Relaxed structures: P4mm BaTiO3(110) on Fd-3m Ge(110)

3 cells of BaTiO3(110) on 3 of Ge(110), with [1-11] along [1-1-2]; the film is strained by +0.6% and −0.9% in the plane and +0.8% along its normal. The learned potential PET-MAD placed the film on the substrate, for up to three pairs of terminations. DFT then relaxed up to 6 Å on each side of the interface, with the rest of the substrate held and the rest of the film rigid, and the same atoms of each slab alone.

The interface (21 Ba, 66 Ge, 6 H, 63 O and 21 Ti atoms), relaxed in r2SCAN+rVV10:
177
Lattice="4.0008 5.658 0 -8.0016 5.658 0 0 0 56" pbc="T T F"
H 0.011 1.942 6.787
H -6 5.136 6.783
H -1.999 5.136 6.783
H 2.002 5.136 6.783
H -3.99 7.6 6.787
H 0.011 7.6 6.787
Ge -3.997 2.852 8.029
Ge 0.004 2.852 8.029
Ge -1.997 4.229 8.028
Ge 2.004 4.229 8.028
Ge -3.997 8.509 8.029
Ge -1.997 9.887 8.028
Ge 0.004 1.418 10
Ge -5.998 5.659 10
Ge -1.997 5.659 10
Ge 2.004 5.659 10
Ge -3.997 7.076 10
Ge 0.004 7.076 10
Ge -3.999 2.829 12.002
Ge 0.002 2.829 12.002
Ge -5.999 4.246 12.002
Ge -1.998 4.246 12.002
Ge 2.003 4.246 12.002
Ge -3.999 8.487 12.002
Ge 0 1.415 14.003
Ge -6.001 5.658 14.003
Ge -2 5.658 14.003
Ge 2 5.658 14.003
Ge -4.001 7.072 14.003
Ge 0 7.072 14.003
Ge -4.001 2.829 16.003
Ge 0 2.829 16.003
Ge -6.001 4.244 16.003
Ge -2 4.244 16.003
Ge 2 4.244 16.003
Ge -4.001 8.487 16.003
Ge 0 1.415 18.004
Ge -6.001 5.658 18.004
Ge -2 5.658 18.004
Ge 2 5.658 18.004
Ge -4.001 7.072 18.004
Ge 0 7.072 18.004
Ge -4.001 2.829 20.004
Ge 0 2.829 20.004
Ge -6.001 4.244 20.004
Ge -2 4.244 20.004
Ge 2 4.244 20.004
Ge -4.001 8.487 20.004
Ge 0 1.415 22.005
Ge -6.001 5.658 22.005
Ge -2 5.658 22.005
Ge 2 5.658 22.005
Ge -4.001 7.072 22.005
Ge 0 7.072 22.005
Ge -0.043 2.88 23.929
Ge -1.958 9.856 23.94
Ge 1.987 4.235 24.021
Ge -3.981 8.488 24.015
Ge -2.019 4.287 24.05
Ge 0.029 8.446 24.06
Ge -0.032 1.37 25.801
Ge -6.003 5.736 25.79
Ge -3.948 7.073 26.025
Ge -1.96 5.604 26.146
Ge 1.965 5.621 26.05
Ge -0.02 7.093 26.153
Ge -0.05 2.474 27.896
Ge -4.045 3.276 27.926
Ge -6.05 4.724 27.933
Ge 1.887 4.012 27.987
Ge -3.832 8.613 27.981
Ge -1.814 4.186 28.22
O -3.447 7.619 29.511
O 1.473 4.94 29.552
O -0.273 8.495 29.755
Ba -1.031 6.275 30.727
Ba -2.321 10.014 31.05
O -2.207 1.588 31.093
Ba 0.355 2.601 31.057
Ti -3.142 3.475 31.114
O -3.673 5.284 31.08
Ti 2.228 5.422 31.168
Ti -4.245 7.328 31.163
O -4.967 9.083 31.16
O 3.754 5.819 32.321
O -5.688 6.729 32.319
O -1.601 3.97 32.359
O 0.987 4.926 32.403
O -2.917 7.67 32.381
O -0.29 8.623 32.463
O 0.355 2.5 33.815
Ti -7.051 6.318 33.843
O -2.309 10.022 33.831
Ti -0.449 4.445 33.855
Ba -3.692 5.366 33.857
O -0.993 6.274 33.853
Ba 1.656 7.253 33.87
Ti -1.697 8.185 33.926
Ba -5.025 9.146 33.883
O -1.656 3.926 35.207
O 3.702 5.815 35.188
O -5.648 6.767 35.242
O -2.975 7.696 35.224
O 1.013 4.883 35.267
O -0.332 8.644 35.274
Ba 0.29 2.534 36.679
Ti -3.136 3.499 36.678
O -3.606 5.311 36.681
Ti 2.199 5.385 36.678
Ba -1.044 6.306 36.679
O 1.728 7.197 36.681
Ti -4.469 7.271 36.678
O -4.94 9.082 36.681
Ba -2.378 10.078 36.679
O -1.61 3.93 38.124
O 1.057 4.873 38.074
O 3.724 5.816 38.124
O -5.611 6.759 38.074
O -2.944 7.702 38.124
O -0.277 8.645 38.074
O 0.394 2.482 39.515
Ti -0.469 4.442 39.512
Ba -3.711 5.363 39.513
Ti -7.137 6.328 39.512
O -0.939 6.253 39.515
Ba 1.623 7.249 39.513
Ti -1.802 8.214 39.512
Ba -5.045 9.135 39.513
O -2.273 10.025 39.515
O -1.61 3.93 40.908
O 3.724 5.816 40.908
O -2.944 7.702 40.908
O 1.057 4.873 40.958
O -5.611 6.76 40.958
O -0.277 8.646 40.958
Ba 0.29 2.534 42.347
Ti -3.136 3.499 42.346
O -3.606 5.311 42.349
Ti 2.199 5.385 42.346
Ba -1.044 6.306 42.347
O 1.728 7.197 42.349
Ti -4.469 7.271 42.346
O -4.94 9.082 42.349
Ba -2.378 10.078 42.347
O 1.057 4.873 43.742
O -5.611 6.759 43.742
O -0.277 8.645 43.742
O -1.61 3.93 43.792
O 3.724 5.816 43.792
O -2.944 7.702 43.792
Ba -3.693 5.362 45.148
Ba 1.641 7.248 45.148
Ba -5.027 9.134 45.148
O 0.374 2.479 45.201
Ti -0.469 4.44 45.207
Ti -7.137 6.326 45.207
O -0.96 6.251 45.201
Ti -1.802 8.212 45.207
O -2.294 10.023 45.201
O 1.063 4.882 46.513
O -5.605 6.768 46.513
O -0.271 8.654 46.513
O -0.195 0.187 46.666
O -1.528 3.959 46.666
O -2.862 7.731 46.666
Ti -3.226 3.406 47.925
Ti 2.109 5.292 47.925
Ti -4.559 7.178 47.925
O -2.199 1.596 48.006
O -3.533 5.368 48.006
O -4.867 9.14 48.006
Ba 0.323 2.523 48.148
Ba -1.01 6.295 48.148
Ba -2.344 10.068 48.148
O 0.989 4.859 49.181
O -5.679 6.745 49.181
O -0.345 8.631 49.181

The strained slab of P4mm BaTiO3(110) alone (21 Ba, 63 O and 21 Ti atoms), relaxed in r2SCAN+rVV10:
105
Lattice="4.0008 5.658 0 -8.0016 5.658 0 0 0 33.6" pbc="T T F"
O 0.958 4.852 7.143
O -5.709 6.738 7.142
O -0.375 8.623 7.142
Ba 0.314 2.512 8.186
Ba -1.02 6.284 8.187
Ba -2.353 10.056 8.186
O -2.22 1.599 8.312
O -3.554 5.371 8.312
O -4.887 9.143 8.312
Ti -3.232 3.378 8.382
Ti 2.102 5.265 8.382
Ti -4.566 7.151 8.382
O -0.204 0.188 9.643
O -1.538 3.96 9.643
O -2.872 7.732 9.643
O 1.059 4.878 9.806
O -5.609 6.763 9.806
O -0.274 8.649 9.806
O 0.364 2.478 11.11
Ti -0.478 4.427 11.11
O -0.969 6.249 11.11
Ti -7.146 6.313 11.109
Ti -1.812 8.199 11.11
O -2.303 10.021 11.11
Ba -3.7 5.35 11.156
Ba 1.634 7.236 11.156
Ba -5.034 9.123 11.156
O -1.641 3.917 12.495
O 3.693 5.803 12.495
O -2.975 7.689 12.495
O 1.033 4.864 12.591
O -5.635 6.75 12.591
O -0.3 8.636 12.591
Ba 0.277 2.523 13.967
Ti -3.148 3.488 13.966
O -3.619 5.3 13.969
Ti 2.186 5.374 13.966
Ba -1.057 6.295 13.967
O 1.715 7.186 13.969
Ti -4.482 7.26 13.966
O -4.953 9.072 13.969
Ba -2.39 10.067 13.967
O -1.623 3.92 15.412
O 1.045 4.863 15.362
O 3.711 5.806 15.412
O -5.623 6.749 15.362
O -2.957 7.692 15.412
O -0.289 8.635 15.362
O 0.382 2.471 16.803
Ti -0.481 4.431 16.8
Ba -3.724 5.352 16.801
O -0.952 6.243 16.803
Ti -7.149 6.317 16.8
Ba 1.611 7.238 16.801
Ti -1.815 8.203 16.8
Ba -5.057 9.124 16.801
O -2.285 10.015 16.803
O -1.623 3.92 18.196
O 1.044 4.863 18.246
O 3.712 5.806 18.196
O -5.624 6.749 18.246
O -2.956 7.692 18.196
O -0.289 8.635 18.246
Ba 0.277 2.523 19.635
Ti -3.148 3.488 19.634
O -3.619 5.3 19.637
Ti 2.186 5.374 19.634
Ba -1.057 6.295 19.635
O 1.715 7.186 19.637
Ti -4.482 7.26 19.634
O -4.953 9.072 19.637
Ba -2.39 10.067 19.635
O 1.045 4.863 21.03
O -5.623 6.749 21.03
O -0.289 8.635 21.03
O -1.623 3.92 21.08
O 3.711 5.806 21.08
O -2.957 7.692 21.08
Ba -3.706 5.352 22.436
Ba 1.629 7.238 22.436
Ba -5.039 9.124 22.436
O 0.361 2.469 22.489
Ti -0.482 4.43 22.495
O -0.973 6.241 22.489
Ti -7.15 6.316 22.495
Ti -1.815 8.202 22.495
O -2.306 10.013 22.489
O 1.05 4.872 23.801
O -5.618 6.758 23.801
O -0.283 8.644 23.801
O -0.207 0.176 23.954
O -1.541 3.949 23.954
O -2.874 7.721 23.954
Ti -3.238 3.395 25.213
Ti 2.096 5.281 25.213
Ti -4.572 7.167 25.213
O -2.212 1.585 25.294
O -3.546 5.357 25.294
O -4.879 9.129 25.294
Ba 0.311 2.513 25.436
Ba -1.023 6.285 25.436
Ba -2.357 10.057 25.436
O 0.976 4.849 26.469
O -5.692 6.734 26.469
O -0.357 8.62 26.469
